Relaxed point defects in ZnSnCs2S4 (Fddd)

Each is one defect in a periodic cell, named by the atoms that it adds and removes. Nearby atoms may have rearranged, and its site needn't be the most stable one. Unless it was free, the lattice is the bulk crystal's, which may come from another functional.

S in place of one Cs atom (Cs11S25Sn6Zn6, charge -1), loosely relaxed in r2SCAN+rVV10:
48
Lattice="-9.1334 6.8384 0 -9.1334 -6.8384 0 0 6.8384 12.1213" pbc="T T T"
Zn -12.156 0.155 0.045
Sn -9.019 0.04 0.289
Zn -5.994 -0.031 0.279
S -16.727 1.31 1.132
S -10.499 5.426 1.109
S -13.661 -1.267 1.171
S -10.675 1.313 1.443
S -4.382 1.211 1.464
Cs -10.625 -3.419 1.625
S -7.536 -1.32 1.57
Cs -7.529 3.599 1.725
Cs -13.637 3.414 1.758
Cs -6.282 6.911 4.339
Cs -9.161 0.083 4.423
Cs -11.942 6.719 4.438
S -3.059 4.775 4.581
S -9.119 9.078 4.551
S -6.141 2.131 4.659
S -9.245 4.569 4.665
S -15.191 4.72 4.735
S -12.217 2.038 4.836
Zn -4.59 3.467 5.845
Sn -1.543 3.454 5.893
Zn -16.774 3.441 5.972
Sn -7.644 3.438 6.013
Sn -13.757 3.367 6.107
Zn -10.697 3.37 6.134
S -9.17 -2.077 7.226
S -3.112 2.185 7.155
S -6.046 4.769 7.177
S -15.376 2.091 7.323
S -9.102 2.115 7.38
S -12.223 4.633 7.421
Cs -5.962 0.084 7.675
Cs -12.243 -0.109 7.778
S -10.023 6.355 9.063
Cs -10.383 9.838 10.058
Cs -7.661 3.853 10.157
Cs -13.776 3.277 10.362
S -16.663 5.585 10.624
S -10.655 1.311 10.758
S -13.579 8.235 10.778
S -10.568 5.645 10.873
S -4.614 5.558 10.918
S -7.48 8.148 11.141
Zn -9.075 -0.013 11.935
Sn -15.169 6.89 11.957
Sn -2.961 6.794 12.111

S in place of one Cs atom (Cs11S25Sn6Zn6, charge +2, atomic moments summing to 0.6 μB), loosely relaxed in r2SCAN+rVV10:
48
Lattice="-9.1334 6.8384 0 -9.1334 -6.8384 0 0 6.8384 12.1213" pbc="T T T"
Sn -3.042 0.012 0.092
Zn -18.232 0.068 0.09
Zn -12.267 0.524 0.079
S -7.873 -1.359 0.875
S -13.428 -1.17 1.107
S -10.542 1.51 1.149
S -4.67 1.134 1.437
S -16.686 1.272 1.417
S -10.59 5.603 1.385
Cs -7.426 3.539 1.709
Cs -13.88 3.626 1.803
Cs -10.544 -3.597 1.919
Cs -9.159 -0.083 4.199
Cs -12.028 6.697 4.435
Cs -6.291 6.849 4.533
S -6.092 1.915 4.712
S -12.241 2.042 4.712
S -9.143 4.468 4.687
S -2.94 4.501 4.913
S -15.31 4.689 4.867
S -9.11 8.797 5.013
Zn -4.762 3.478 5.641
Zn -10.672 3.253 6.013
Sn -7.651 3.23 6.057
Sn -13.715 3.362 6.063
Zn -16.731 3.37 6.236
Sn -1.434 3.275 6.303
S -9.196 1.902 7.291
S -5.979 4.426 7.321
S -12.094 4.61 7.338
S -9.133 -2.103 7.465
S -15.18 2.128 7.484
Cs -6.131 -0.064 7.826
Cs -12.213 0.011 7.838
S -11.873 8.577 7.853
S -10.276 7.308 8.294
S -10.697 6.273 9.977
Cs -7.703 3.364 10.217
Cs -13.622 3.409 10.424
Cs -10.513 10.574 10.501
S -4.523 5.564 10.838
S -13.779 8.426 10.849
S -7.397 8.368 10.761
S -16.727 5.648 10.851
S -10.645 1.375 10.96
Sn -9.077 7.148 11.826
Zn -6.094 6.838 12.035
Sn -15.177 6.927 12.119

S in place of one Cs atom (Cs11S25Sn6Zn6, charge -2, atomic moments summing to 0.6 μB), loosely relaxed in r2SCAN+rVV10:
48
Lattice="-9.1334 6.8384 0 -9.1334 -6.8384 0 0 6.8384 12.1213" pbc="T T T"
Zn -12.228 0.083 0.069
Zn -6.008 0.072 0.243
S -10.612 1.294 1.135
S -10.548 5.393 1.115
S -16.846 1.319 1.216
S -7.393 -1.34 1.439
S -13.789 -1.149 1.408
S -4.317 1.244 1.473
Cs -10.634 -3.298 1.597
Cs -13.624 3.449 1.697
Cs -7.528 3.539 1.753
Cs -9.102 0.07 4.173
Cs -11.881 6.76 4.405
Cs -6.311 6.891 4.375
S -9.09 9.139 4.545
S -12.158 2.059 4.747
S -6.057 2.101 4.725
S -9.153 4.586 4.691
S -15.123 4.783 4.689
S -3.052 4.785 4.671
Zn -4.541 3.447 5.95
Zn -16.711 3.514 5.922
Sn -1.488 3.48 5.941
Sn -13.682 3.407 6.018
Sn -7.59 3.399 6.046
Zn -10.641 3.348 6.078
S -9.091 -2.014 7.202
S -15.306 2.132 7.23
S -3.016 2.177 7.225
S -9.09 2.041 7.318
S -6.032 4.707 7.287
S -12.139 4.64 7.352
Cs -12.187 -0.042 7.739
Cs -5.889 0.037 7.775
S -10.087 6.295 9.603
Cs -10.416 10.006 10.195
Cs -13.857 3.134 10.255
Cs -7.681 3.591 10.315
S -10.62 1.276 10.739
S -16.655 5.579 10.709
S -11.474 5.279 10.765
S -4.596 5.653 10.813
S -13.733 8.327 10.865
S -7.368 8.376 11.182
Zn -9.102 -0.038 11.98
Sn -9.005 6.727 11.952
Sn -2.968 6.807 12.092
Sn -15.225 6.929 12.079

S in place of one Zn atom (Cs12S25Sn6Zn5, charge +2), loosely relaxed in r2SCAN+rVV10:
48
Lattice="-9.1334 6.8384 0 -9.1334 -6.8384 0 0 6.8384 12.1213" pbc="T T T"
Sn -9.142 -0.002 0.13
Zn -6.106 -0.25 0.179
Zn -12.177 0.264 0.151
S -8.113 -5.518 0.415
S -10.126 5.559 0.371
S -7.708 -1.47 1.387
S -10.574 1.479 1.371
S -13.77 -0.866 1.572
S -4.513 0.897 1.6
Cs -10.881 -3.248 1.841
Cs -7.414 3.298 1.822
Cs -13.727 3.378 1.924
Cs -9.127 0.008 4.421
Cs -6.188 6.92 4.529
Cs -12.079 6.736 4.55
S -9.099 9.037 4.732
S -6.058 2.062 4.789
S -9.175 4.637 4.751
S -3.07 4.8 4.808
S -12.186 2.098 4.861
S -15.203 4.731 4.854
Zn -4.563 3.422 6.018
Sn -1.524 3.46 6.047
Zn -10.651 3.37 6.142
Sn -7.603 3.38 6.052
Zn -16.747 3.457 6.122
Sn -13.7 3.412 6.168
S -3.06 2.094 7.281
S -6.068 4.748 7.285
S -9.148 -2.117 7.416
S -9.102 2.114 7.431
S -15.274 2.151 7.461
S -12.133 4.657 7.487
Cs -9.137 6.837 7.743
Cs -12.218 -0.029 7.801
Cs -6.037 0.026 7.785
Cs -7.652 3.861 10.185
Cs -10.593 9.832 10.174
Cs -13.718 3.379 10.388
S -16.484 5.202 10.904
S -4.533 5.378 10.914
S -10.812 5.729 10.938
S -7.465 7.942 10.944
S -13.739 8.321 10.886
S -10.896 1.635 10.967
S -9.157 0.076 11.252
Sn -15.158 6.829 12.01
Sn -3.118 6.825 12.081

S in place of one Zn atom (Cs12S25Sn6Zn5, charge +1, atomic moments summing to 0.7 μB), loosely relaxed in r2SCAN+rVV10:
48
Lattice="-9.1334 6.8384 0 -9.1334 -6.8384 0 0 6.8384 12.1213" pbc="T T T"
Zn -12.142 0.215 0.041
Zn -6.113 -0.233 0.061
S -9.129 6.917 0.264
S -7.726 -1.47 1.252
S -10.544 1.452 1.255
S -13.598 -1.132 1.401
S -16.852 0.966 1.447
S -4.672 1.089 1.445
S -10.5 5.914 1.395
Cs -10.84 -3.349 1.714
Cs -7.437 3.351 1.718
Cs -13.698 3.424 1.824
Cs -9.133 -0.002 4.299
Cs -6.032 6.755 4.478
Cs -12.206 6.891 4.486
S -12.171 2.107 4.733
S -15.218 4.739 4.737
S -9.126 4.695 4.724
S -9.142 8.986 4.7
S -6.044 2.121 4.781
S -3.089 4.726 4.79
Zn -16.745 3.431 5.993
Sn -13.698 3.416 6.03
Zn -10.652 3.4 6.019
Sn -1.512 3.441 6.046
Sn -7.619 3.391 6.053
Zn -4.566 3.418 6.118
S -9.092 -2.095 7.307
S -15.254 2.114 7.298
S -9.165 2.072 7.307
S -12.152 4.698 7.33
S -3.017 2.159 7.401
S -6.113 4.664 7.416
Cs -6.035 0.034 7.746
Cs -9.121 6.846 7.738
Cs -12.229 -0.027 7.759
Cs -13.765 3.431 10.246
Cs -7.788 3.382 10.33
Cs -10.51 10.276 10.328
S -11.003 1.573 10.664
S -16.499 5.367 10.687
S -10.783 5.707 10.78
S -7.469 7.974 10.802
S -4.478 5.35 10.949
S -13.776 8.327 10.942
Sn -15.118 6.71 12.02
Sn -3.154 7.001 12.006
Sn -9.13 6.834 12.083

S in place of one Sn atom (Cs12S25Sn5Zn6, charge +2), relaxed in r2SCAN+rVV10:
48
Lattice="-9.1334 6.8384 0 -9.1334 -6.8384 0 0 6.8384 12.1213" pbc="T T T"
Sn -15.2 0.001 -0.001
Zn -12.194 0.003 -0.001
Sn -3.083 0.001 0
Zn -0.01 0.001 -0.001
S -7.928 -1.121 1.143
S -10.351 1.111 1.15
S -13.59 -1.282 1.277
S -16.733 1.306 1.275
S -4.69 1.277 1.288
S -10.684 5.524 1.268
Cs -10.745 -3.53 1.817
Cs -13.711 3.424 1.783
Cs -7.539 3.534 1.816
Cs -12.182 6.83 4.361
Cs -6.074 6.841 4.361
Cs -9.128 -0.002 4.486
S -12.158 2.133 4.745
S -9.148 4.701 4.747
S -9.112 8.982 4.74
S -6.072 2.117 4.763
S -15.237 4.714 4.753
S -3.049 4.731 4.771
Zn -16.749 3.419 6.061
Sn -13.698 3.42 6.062
Zn -10.646 3.419 6.061
Sn -7.603 3.419 6.059
Zn -4.56 3.42 6.06
Sn -1.52 3.42 6.059
S -3.049 2.108 7.348
S -9.113 -2.141 7.379
S -15.238 2.127 7.372
S -9.146 2.136 7.372
S -12.157 4.705 7.378
S -6.074 4.722 7.355
Cs -9.128 6.84 7.63
Cs -12.181 0.008 7.759
Cs -6.075 0 7.76
Cs -7.538 3.306 10.303
Cs -13.708 3.42 10.34
Cs -10.745 10.369 10.302
S -16.733 5.534 10.844
S -4.69 5.564 10.832
S -13.592 8.125 10.842
S -10.684 1.315 10.853
S -10.352 5.728 10.96
S -7.928 7.957 10.97
S -9.139 6.837 12.116
Zn -6.085 6.84 12.12

Cs in place of one S atom (Cs13S23Sn6Zn6, charge +1), relaxed in r2SCAN+rVV10:
48
Lattice="-9.1334 6.8384 0 -9.1334 -6.8384 0 0 6.8384 12.1213" pbc="T T T"
Sn -2.923 0.156 0.053
S -13.908 -1.139 1.212
S -7.507 -1.265 1.264
S -10.671 1.161 1.314
S -4.585 1.307 1.316
S -10.399 5.736 1.269
Cs -7.578 3.391 1.62
Cs -13.208 3.451 1.649
Cs -11.42 -3.054 1.8
Cs -8.103 -4.339 2.209
Cs -9.045 0.009 4.376
Cs -5.855 6.681 4.418
Cs -12.249 6.834 4.373
S -15.335 4.369 4.615
S -12.098 2.017 4.738
S -6.006 2.172 4.748
S -9.13 4.684 4.674
S -2.98 4.765 4.968
S -9.23 8.658 5.111
Sn -13.703 3.267 5.993
Zn -10.642 3.412 5.988
Sn -7.589 3.446 6.014
Zn -16.739 3.221 6.194
Zn -4.549 3.412 6.17
Sn -1.52 3.373 6.246
S -12.228 4.695 7.218
S -6.082 4.773 7.329
S -9.026 -2.186 7.419
S -15.145 1.973 7.389
S -9.119 2.188 7.353
S -3.106 2.112 7.498
Cs -6.042 -0.022 7.722
Cs -11.986 0.085 7.884
Cs -9.247 6.602 7.874
Cs -13.765 3.517 10.323
Cs -7.418 3.544 10.263
Cs -10.607 10.123 10.404
S -16.657 5.433 10.593
S -7.608 8.014 10.749
S -13.701 8.168 10.726
S -4.372 5.633 10.844
S -10.734 5.457 10.867
S -10.481 1.527 10.967
Zn -9.14 -0.245 11.591
Zn -6.021 6.845 12.042
Zn -12.3 6.862 12.04
Sn -9.148 6.754 12.09
Sn -15.486 7.118 12.086

Cs in place of one S atom (Cs13S23Sn6Zn6, charge +3), relaxed in r2SCAN+rVV10:
48
Lattice="-9.1334 6.8384 0 -9.1334 -6.8384 0 0 6.8384 12.1213" pbc="T T T"
Zn -6.058 -0.087 0.043
Sn -9.205 -0.042 0.043
Sn -2.939 0.137 0.068
Zn -12.27 0.241 0.152
S -10.233 5.754 1.124
S -7.649 -1.374 1.285
S -14.059 -1.081 1.286
S -4.563 1.213 1.421
S -10.666 1.272 1.447
Cs -11.284 -3.114 1.836
Cs -7.645 3.296 1.78
Cs -13.018 3.728 1.911
Cs -16.705 2.217 2.085
Cs -9.057 -0.048 4.426
Cs -12.143 6.839 4.448
S -15.284 4.409 4.617
Cs -5.901 6.635 4.596
S -5.998 2.256 4.702
S -9.166 4.705 4.748
S -12.11 1.976 4.793
S -9.226 8.83 4.895
S -2.998 4.802 4.967
Sn -13.701 3.257 6.026
Zn -10.645 3.368 6.046
Sn -7.601 3.437 6.044
Zn -16.741 3.253 6.125
Zn -4.551 3.44 6.168
Sn -1.521 3.402 6.206
S -9.098 2.106 7.347
S -12.231 4.631 7.316
Cs -5.984 0 7.381
S -15.218 1.958 7.352
S -6.089 4.714 7.41
S -9.016 -2.219 7.457
S -3.086 2.103 7.456
Cs -9.23 6.733 7.827
Cs -12.038 0.018 7.856
Cs -13.728 3.143 10.231
Cs -7.69 3.679 10.213
S -16.754 5.598 10.239
Cs -10.639 10.06 10.363
S -10.571 1.556 10.878
S -4.4 5.592 10.912
S -10.953 5.704 10.916
S -7.606 8.015 10.878
S -13.866 8.478 10.988
Zn -9.266 -0.202 11.386
Sn -15.125 6.626 11.55

Cs in place of one S atom (Cs13S23Sn6Zn6, charge -1), loosely relaxed in r2SCAN+rVV10:
48
Lattice="-9.1334 6.8384 0 -9.1334 -6.8384 0 0 6.8384 12.1213" pbc="T T T"
Sn -15.326 0.185 0.239
S -10.685 5.521 1.031
S -4.439 1.326 1.051
S -13.671 -1.391 1.25
S -10.671 1.205 1.285
S -7.499 -1.001 1.456
Cs -13.248 3.475 1.486
Cs -7.459 3.223 1.564
Cs -11.164 -3.212 1.89
Cs -7.65 -4.124 2.377
Cs -3.088 -0.037 4.022
Cs -5.851 6.627 4.234
Cs -9.275 0.017 4.37
S -9.21 4.599 4.511
S -6.09 2.025 4.728
S -12.301 2.088 4.696
S -15.407 4.7 4.872
S -3.068 4.721 4.942
S -9.237 8.781 5.093
Zn -10.731 3.418 5.903
Sn -7.695 3.374 5.886
Sn -13.781 3.396 6.044
Zn -4.651 3.322 6.068
Zn -16.818 3.369 6.274
Sn -1.614 3.375 6.269
S -6.195 4.775 7.118
S -12.203 4.771 7.182
S -9.24 2.158 7.251
S -15.228 2.075 7.413
S -9.191 -2.139 7.495
S -3.211 2.087 7.464
Cs -9.254 6.629 7.838
Cs -6.196 -0.004 7.912
Cs -3.321 6.726 7.874
Cs -7.389 3.624 10.119
Cs -13.679 3.562 10.376
Cs -10.692 10.156 10.438
S -7.604 8.004 10.688
S -4.663 5.306 10.811
S -13.671 8.028 10.774
S -16.587 5.408 10.875
S -10.633 5.446 10.861
Sn -2.805 7.099 11.533
S -9.444 1.905 11.893
Zn -5.911 6.796 12.001
Zn -9.049 13.421 11.98
Zn -12.229 6.759 12.072
Sn -9.101 6.796 12.096

Cs in place of one S atom (Cs13S23Sn6Zn6, charge +2, atomic moments summing to 0.6 μB), relaxed in r2SCAN+rVV10:
48
Lattice="-9.1334 6.8384 0 -9.1334 -6.8384 0 0 6.8384 12.1213" pbc="T T T"
Zn -12.325 0.098 0.003
Sn -2.952 0.166 0.03
S -13.95 -1.191 1.224
S -10.33 5.774 1.17
S -7.606 -1.301 1.258
S -10.712 1.177 1.38
S -4.579 1.282 1.357
Cs -7.637 3.325 1.712
Cs -11.262 -3.101 1.774
Cs -13.061 3.625 1.791
Cs -7.683 -4.428 2.225
Cs -9.062 -0.028 4.414
Cs -12.19 6.835 4.41
Cs -5.832 6.631 4.517
S -6.014 2.172 4.726
S -15.291 4.455 4.675
S -9.144 4.694 4.728
S -12.111 2.01 4.778
S -2.984 4.742 4.931
S -9.205 8.748 4.997
Sn -13.691 3.282 6.038
Zn -10.638 3.388 6.042
Sn -7.592 3.42 6.027
Zn -4.545 3.39 6.136
Zn -16.733 3.258 6.181
Sn -1.514 3.377 6.219
S -12.206 4.669 7.293
S -15.178 1.97 7.377
S -9.104 2.133 7.356
S -6.066 4.712 7.358
S -9.04 -2.207 7.451
S -3.089 2.084 7.458
Cs -5.99 0.011 7.613
Cs -12.047 0.028 7.844
Cs -9.185 6.684 7.833
Cs -7.553 3.615 10.237
Cs -13.767 3.378 10.297
S -16.714 5.471 10.435
Cs -10.666 10.087 10.38
S -10.852 5.609 10.828
S -7.624 8.049 10.817
S -10.551 1.535 10.856
S -4.417 5.623 10.87
S -13.802 8.323 10.878
Zn -9.226 -0.221 11.438
Sn -15.413 6.885 11.917
Sn -9.203 6.792 12.102
Zn -6.056 6.824 12.105

Zn in place of one S atom (Cs12S23Sn6Zn7, charge -2), relaxed in r2SCAN+rVV10:
48
Lattice="-9.1334 6.8384 0 -9.1334 -6.8384 0 0 6.8384 12.1213" pbc="T T T"
Zn -9.281 -6.361 0.042
Sn -15.294 0.259 0.543
S -13.702 -1.587 1.09
S -7.688 -1.53 1.101
S -10.745 5.583 1.177
S -4.747 1.159 1.306
S -10.695 1.082 1.446
Cs -7.696 3.516 1.663
Cs -11.035 -3.29 1.794
Zn -17.296 1.686 1.794
Cs -13.745 3.621 1.848
S -17.334 2.402 3.878
Cs -8.997 -0.364 4.346
Cs -5.704 6.657 4.337
Cs -12.096 6.767 4.253
S -12.085 2.177 4.682
S -5.955 2.235 4.702
S -9.12 4.747 4.761
S -2.958 4.687 4.901
S -14.964 5.009 5.016
Zn -16.566 3.374 5.834
Sn -1.547 2.829 5.922
Zn -10.554 3.352 6.04
Sn -7.55 3.411 5.991
Sn -13.558 3.421 6.107
Zn -4.495 3.515 6.202
S -9.04 -2.597 7.215
S -15.097 1.986 7.206
S -9.033 1.956 7.197
S -6.196 4.798 7.372
S -11.983 4.578 7.482
Cs -11.951 -0.243 7.756
S -3.294 2.362 7.759
Cs -9.05 6.961 7.763
Cs -15.001 6.934 8.029
Cs -7.692 3.23 10.282
Cs -13.966 3.418 10.322
Cs -10.658 10.254 10.461
S -10.954 1.467 10.707
S -4.671 5.53 10.716
S -10.755 5.629 10.668
S -7.703 8.162 10.887
S -16.823 6.022 11.022
S -13.732 8.323 11.148
Zn -6.198 6.734 12.049
Sn -3.167 6.856 12.026
Zn -12.311 6.776 12.114
Sn -9.236 6.76 12.099

Zn in place of one S atom (Cs12S23Sn6Zn7, charge -1, atomic moments summing to 0.6 μB), loosely relaxed in r2SCAN+rVV10:
48
Lattice="-9.1334 6.8384 0 -9.1334 -6.8384 0 0 6.8384 12.1213" pbc="T T T"
Zn -9.319 -6.525 0.095
Sn -15.354 0.328 0.357
S -7.729 -1.544 1.113
S -13.802 -1.391 1.173
S -10.753 5.538 1.192
S -10.719 1.143 1.416
S -4.777 1.138 1.364
Cs -7.721 3.492 1.688
Cs -11.108 -3.262 1.819
Cs -13.7 3.606 1.84
Zn -17.245 1.539 1.873
S -17.269 2.218 3.937
Cs -12.098 6.747 4.335
Cs -8.992 -0.263 4.35
Cs -5.698 6.622 4.406
S -12.038 2.186 4.682
S -5.943 2.235 4.698
S -9.057 4.785 4.811
S -14.968 4.948 4.95
S -2.99 4.786 4.958
Sn -1.51 2.927 5.76
Zn -16.512 3.371 5.849
Zn -10.522 3.385 6.045
Sn -7.509 3.413 6.026
Sn -13.525 3.418 6.094
Zn -4.458 3.451 6.214
S -9.036 -2.614 7.156
S -15.066 2.007 7.232
S -9.023 1.967 7.207
S -3.151 2.082 7.535
S -11.979 4.587 7.482
S -6.101 4.693 7.46
Cs -9.053 6.997 7.733
Cs -11.964 -0.078 7.779
Cs -5.921 0.075 7.927
Cs -7.788 3.275 10.277
Cs -10.707 10.24 10.337
Cs -13.951 3.463 10.366
S -10.826 5.643 10.708
S -4.661 5.56 10.721
S -10.912 1.502 10.861
S -16.862 6.003 10.939
S -7.709 8.141 10.889
S -13.767 8.366 11.037
Zn -6.217 6.722 12.066
Sn -9.259 6.766 12.104
Zn -12.323 6.867 12.113
Sn -3.193 6.857 12.083

Zn in place of one Cs atom (Cs11S24Sn6Zn7, charge +1), loosely relaxed in r2SCAN+rVV10:
48
Lattice="-9.1334 6.8384 0 -9.1334 -6.8384 0 0 6.8384 12.1213" pbc="T T T"
Zn -12.118 -0.006 0.014
Sn -2.985 -0.018 0.04
S -16.539 1.386 1.038
S -7.731 -1.292 1.139
S -13.597 -1.299 1.241
S -10.673 1.366 1.189
S -10.501 5.616 1.328
S -4.552 1.204 1.375
Cs -10.567 -3.507 1.735
Cs -7.492 3.398 1.795
Cs -13.745 3.51 1.781
Cs -9.215 -0.039 4.293
Cs -12.031 6.779 4.355
Cs -6.142 6.841 4.461
S -8.986 8.891 4.734
S -6.12 1.948 4.832
S -12.144 2.335 4.832
S -3.019 4.373 4.836
S -9.049 4.705 4.753
S -15.251 4.806 4.831
Zn -4.593 3.213 6.062
Sn -1.411 3.166 6.128
Zn -16.703 3.384 6.082
Sn -7.583 3.387 6.095
Sn -13.715 3.549 6.145
Zn -10.572 3.53 6.083
S -9.153 -2.212 7.375
S -9.195 2.141 7.372
S -15.167 2.195 7.433
S -5.943 4.561 7.38
S -12.117 4.833 7.495
S -12.107 8.723 7.505
Cs -12.187 -0.05 7.751
Cs -6.495 -0.064 7.757
Zn -11.968 6.813 8.864
Cs -7.666 3.576 10.253
Cs -13.65 3.295 10.45
Cs -10.573 10.366 10.414
S -10.648 5.76 10.524
S -13.561 7.859 10.458
S -10.623 1.297 10.818
S -16.748 5.414 10.818
S -7.46 8.256 10.802
S -4.525 5.511 10.874
Sn -15.141 6.719 11.961
Sn -9.084 7.016 11.962
Zn -9.049 0.038 12.068
Zn -6.06 6.839 12.112

Zn in place of one Sn atom (Cs12S24Sn5Zn7, charge -2), loosely relaxed in r2SCAN+rVV10:
48
Lattice="-9.1334 6.8384 0 -9.1334 -6.8384 0 0 6.8384 12.1213" pbc="T T T"
Sn -15.201 0 -0.001
Zn -9.135 0.001 0
Zn -6.243 0.003 0.003
Zn -0.01 0.001 -0.001
S -13.713 -1.297 1.315
S -7.619 -1.306 1.286
S -16.763 1.292 1.294
S -10.653 1.298 1.292
S -4.565 1.29 1.322
S -10.652 5.539 1.288
Cs -10.579 -3.233 1.621
Cs -7.705 3.243 1.624
Cs -13.709 3.422 1.667
Cs -9.128 -0.001 4.138
Cs -12.156 6.847 4.298
Cs -6.103 6.826 4.298
S -12.169 2.118 4.768
S -6.074 2.124 4.768
S -15.231 4.732 4.778
S -9.144 4.723 4.771
S -3.052 4.725 4.775
S -9.118 8.965 4.758
Zn -16.74 3.42 6.06
Sn -13.7 3.42 6.059
Zn -10.66 3.42 6.06
Sn -7.614 3.42 6.06
Zn -4.561 3.419 6.06
Sn -1.513 3.42 6.059
S -15.23 2.109 7.341
S -9.144 2.118 7.349
S -3.051 2.113 7.343
S -9.12 -2.124 7.36
S -12.17 4.721 7.351
S -6.073 4.715 7.351
Cs -12.155 -0.007 7.821
Cs -6.104 0.013 7.821
Cs -9.128 6.841 7.98
Cs -13.71 3.418 10.453
Cs -7.702 3.599 10.496
Cs -10.578 10.073 10.497
S -10.652 1.301 10.832
S -16.763 5.548 10.825
S -10.653 5.543 10.828
S -4.562 5.545 10.794
S -13.712 8.135 10.805
S -7.618 8.144 10.833
Zn -12.031 6.84 12.12
Sn -3.079 6.838 12.119

Zn in place of one Sn atom (Cs12S24Sn5Zn7, charge -1, atomic moments summing to 0.7 μB), relaxed in r2SCAN+rVV10:
48
Lattice="-9.1334 6.8384 0 -9.1334 -6.8384 0 0 6.8384 12.1213" pbc="T T T"
Sn -15.206 0.001 -0.001
Zn -9.134 0.001 -0.001
Zn -6.188 0.001 0
Sn -3.074 0.001 -0.001
Zn -0.009 0.001 -0.001
S -7.642 -1.332 1.197
S -10.63 1.325 1.201
S -13.689 -1.284 1.312
S -16.759 1.293 1.291
S -4.589 1.277 1.321
S -10.656 5.536 1.283
Cs -10.606 -3.333 1.673
Cs -7.677 3.342 1.673
Cs -13.709 3.423 1.667
Cs -9.129 -0.001 4.155
Cs -12.156 6.845 4.315
Cs -6.102 6.827 4.315
S -12.167 2.125 4.757
S -6.075 2.13 4.758
S -15.233 4.722 4.763
S -9.146 4.732 4.779
S -3.05 4.721 4.768
S -9.115 8.956 4.767
Zn -16.744 3.42 6.06
Sn -13.7 3.42 6.059
Zn -10.655 3.42 6.06
Sn -7.612 3.42 6.06
Zn -4.561 3.419 6.06
Sn -1.514 3.42 6.059
S -9.147 2.109 7.341
S -9.116 -2.116 7.352
S -15.233 2.118 7.356
S -3.05 2.118 7.351
S -12.167 4.715 7.362
S -6.075 4.71 7.361
Cs -12.156 -0.005 7.804
Cs -6.103 0.012 7.804
Cs -9.128 6.841 7.964
Cs -7.676 3.498 10.445
Cs -10.606 10.173 10.446
Cs -13.71 3.417 10.452
S -10.656 1.304 10.837
S -16.759 5.547 10.828
S -4.588 5.562 10.798
S -13.689 8.122 10.807
S -10.63 5.514 10.918
S -7.642 8.171 10.923
Zn -12.087 6.839 12.12

Sn in place of one Cs atom (Cs11S24Sn7Zn6, charge +1), relaxed in r2SCAN+rVV10:
48
Lattice="-9.1334 6.8384 0 -9.1334 -6.8384 0 0 6.8384 12.1213" pbc="T T T"
Sn -15.265 0.03 0.045
Sn -3.093 -0.001 0.02
Zn -9.171 6.851 0.083
S -7.757 -1.313 1.07
S -10.678 1.336 1.198
S -13.614 -1.226 1.254
S -4.678 1.236 1.322
S -10.699 5.526 1.321
S -16.784 1.257 1.417
Cs -13.828 3.489 1.698
Cs -10.64 -3.422 1.751
Cs -7.638 3.457 1.798
Cs -12.184 6.827 4.225
Cs -9.14 -0.076 4.268
Cs -6.114 6.778 4.498
S -12.114 2.242 4.714
S -6.131 2.014 4.8
S -15.218 4.815 4.819
S -8.999 8.902 4.791
S -3.024 4.462 4.854
S -9.076 4.771 4.96
Zn -4.583 3.242 6.025
Sn -13.667 3.483 6.016
Sn -1.419 3.241 6.135
Zn -16.692 3.408 6.119
Zn -10.579 3.355 6.087
Sn -7.576 3.361 6.184
S -9.128 -2.17 7.392
S -9.158 2 7.365
S -15.109 2.206 7.394
S -12.024 8.611 7.43
S -5.903 4.434 7.514
S -12.062 4.668 7.503
Cs -12.163 -0.003 7.796
Cs -6.212 -0.058 7.883
Sn -10.307 6.601 7.913
Cs -7.715 3.388 10.369
Cs -10.643 10.357 10.408
Cs -13.765 3.405 10.497
S -10.785 5.865 10.467
S -7.569 8.24 10.709
S -4.588 5.565 10.781
S -13.832 8.253 10.823
S -10.67 1.336 10.908
S -16.8 5.546 10.902
Sn -9.156 6.98 11.923
Zn -6.14 6.857 12.013
Zn -12.267 7.025 12.051

Sn in place of one Zn atom (Cs12S24Sn7Zn5, charge +2), relaxed in r2SCAN+rVV10:
48
Lattice="-9.1334 6.8384 0 -9.1334 -6.8384 0 0 6.8384 12.1213" pbc="T T T"
Sn -15.088 0.006 0.003
Zn -12.132 0.002 -0.001
Zn -6.146 0 0
Sn -3.193 0.003 0
Sn -0.004 0.006 0.004
S -13.685 -1.307 1.326
S -7.6 -1.309 1.29
S -16.744 1.323 1.286
S -10.676 1.3 1.299
S -4.596 1.303 1.336
S -10.666 5.515 1.271
Cs -10.709 -3.251 1.826
Cs -7.573 3.261 1.826
Cs -13.704 3.423 1.813
Cs -9.127 -0.001 4.381
Cs -12.193 6.849 4.434
Cs -6.065 6.825 4.435
S -9.143 4.703 4.74
S -9.119 8.981 4.733
S -12.163 2.132 4.752
S -6.068 2.115 4.775
S -15.234 4.712 4.755
S -3.056 4.735 4.782
Zn -16.743 3.42 6.061
Sn -13.699 3.42 6.062
Zn -10.655 3.42 6.062
Sn -7.612 3.42 6.061
Zn -4.56 3.42 6.061
Sn -1.513 3.421 6.061
S -3.056 2.107 7.341
S -6.068 4.725 7.346
S -9.118 -2.139 7.387
S -15.235 2.128 7.368
S -9.142 2.136 7.382
S -12.163 4.706 7.373
Cs -12.192 -0.008 7.69
Cs -6.063 0.017 7.689
Cs -9.13 6.841 7.739
Cs -13.711 3.422 10.312
Cs -7.571 3.582 10.295
Cs -10.704 10.095 10.295
S -16.745 5.528 10.841
S -10.679 5.541 10.819
S -4.592 5.538 10.785
S -7.599 8.147 10.829
S -13.685 8.156 10.8
S -10.667 1.333 10.855
Sn -9.138 6.839 12.12
